Relaxed surfaces of SnZn7Be24Te32 (P-43m)

Miller indices refer to the conventional cell with roughly a = 11.6 Å. A slab's termination, or an adsorbate's site, needn't be the most stable one. Unless it was free, the lattice is the bulk crystal's, which may come from another functional.

A (110) slab (48 Be, 2 Sn, 64 Te and 14 Zn atoms), relaxed in r2SCAN with the first 63 atoms held:
128
Lattice="11.6185 0 0 0 16.431 0 0 0 28.7353" pbc="T T F"
Te 7.316 0 11.246
Te 7.317 8.215 11.248
Be 2.952 2.084 11.289
Be 8.667 2.09 11.295
Be 2.907 6.161 11.331
Be 8.711 6.166 11.325
Te 1.514 8.215 11.285
Be 2.907 10.27 11.331
Be 8.711 10.265 11.325
Be 2.952 14.347 11.289
Be 8.667 14.341 11.295
Te 1.509 4.109 11.404
Te 7.291 4.131 11.39
Te 1.509 12.322 11.404
Te 7.291 12.3 11.39
Sn 0 0 13.38
Zn 5.809 0 13.38
Te 4.303 2.134 13.38
Te 9.929 2.389 13.38
Be 5.805 4.112 13.38
Be 11.614 4.175 13.38
Te 4.302 6.084 13.38
Te 10.104 6.121 13.38
Zn 0 8.215 13.38
Zn 5.809 8.215 13.38
Te 4.302 10.347 13.38
Te 10.104 10.31 13.38
Be 5.805 12.319 13.38
Be 11.614 12.256 13.38
Te 9.929 14.042 13.38
Te 4.303 14.297 13.38
Te 1.509 4.109 15.355
Te 7.291 4.131 15.369
Be 2.907 6.161 15.429
Be 8.711 6.166 15.435
Be 2.907 10.27 15.429
Be 8.711 10.265 15.435
Te 1.509 12.322 15.355
Te 7.291 12.3 15.369
Te 7.316 0 15.514
Be 2.952 2.084 15.47
Be 8.667 2.09 15.464
Te 1.514 8.215 15.475
Te 7.317 8.215 15.511
Be 2.952 14.347 15.47
Be 8.667 14.341 15.464
Te 1.69 0 15.769
Be 0.004 8.215 17.421
Be 5.813 0 17.491
Te 4.328 1.99 17.511
Te 10.11 1.976 17.489
Zn 0 4.108 17.488
Zn 5.809 4.108 17.488
Te 4.328 6.226 17.464
Te 10.11 6.24 17.486
Be 5.813 8.215 17.484
Te 4.328 10.205 17.464
Te 10.11 10.191 17.486
Zn 0 12.323 17.488
Zn 5.809 12.323 17.488
Te 4.328 14.441 17.511
Te 10.11 14.455 17.489
Be 0.004 0 17.554
Te 1.573 4.111 7.007
Te 7.422 4.12 6.99
Te 1.573 12.32 7.007
Te 7.422 12.311 6.99
Te 1.381 0 7.071
Te 7.187 0 7.179
Te 1.332 8.215 7.197
Te 7.171 8.215 7.195
Be 2.542 2.024 7.719
Be 8.353 2.034 7.748
Be 2.542 14.407 7.719
Be 8.353 14.397 7.748
Be 2.515 6.195 7.757
Be 8.354 6.195 7.759
Be 2.515 10.236 7.757
Be 8.354 10.236 7.759
Be 0.031 0 9.14
Zn 5.899 4.142 9.137
Zn 5.899 12.289 9.137
Be 5.827 0 9.236
Zn 0.08 4.111 9.174
Zn 0.08 12.32 9.174
Te 4.375 2.009 9.27
Te 10.159 1.978 9.313
Te 4.327 6.244 9.309
Te 10.154 6.237 9.328
Be 0.017 8.215 9.282
Be 5.813 8.215 9.254
Te 4.327 10.187 9.309
Te 10.154 10.194 9.328
Te 4.375 14.422 9.27
Te 10.159 14.453 9.313
Te 1.698 0 10.974
Te 7.357 0 19.443
Te 1.514 8.215 19.392
Te 7.355 8.215 19.436
Te 1.539 0 19.52
Be 2.929 6.183 19.521
Be 2.929 10.248 19.521
Be 2.926 2.058 19.583
Be 8.734 2.063 19.571
Te 1.532 4.11 19.606
Te 7.359 4.132 19.614
Be 8.763 6.197 19.554
Be 8.763 10.234 19.554
Te 1.532 12.321 19.606
Te 7.359 12.299 19.614
Be 2.926 14.373 19.583
Be 8.734 14.368 19.571
Be 5.417 4.117 21.006
Be 11.224 4.109 21.033
Be 5.417 12.314 21.006
Be 11.224 12.322 21.033
Zn 5.419 0 21.107
Zn 5.411 8.215 21.089
Zn 11.212 0 21.169
Te 4.185 6.054 21.634
Te 10.045 6.078 21.627
Te 4.185 10.377 21.634
Te 10.045 10.353 21.627
Te 4.218 2.176 21.669
Te 9.995 2.179 21.673
Te 4.218 14.255 21.669
Te 9.995 14.252 21.673
Sn 0.362 8.215 22.063
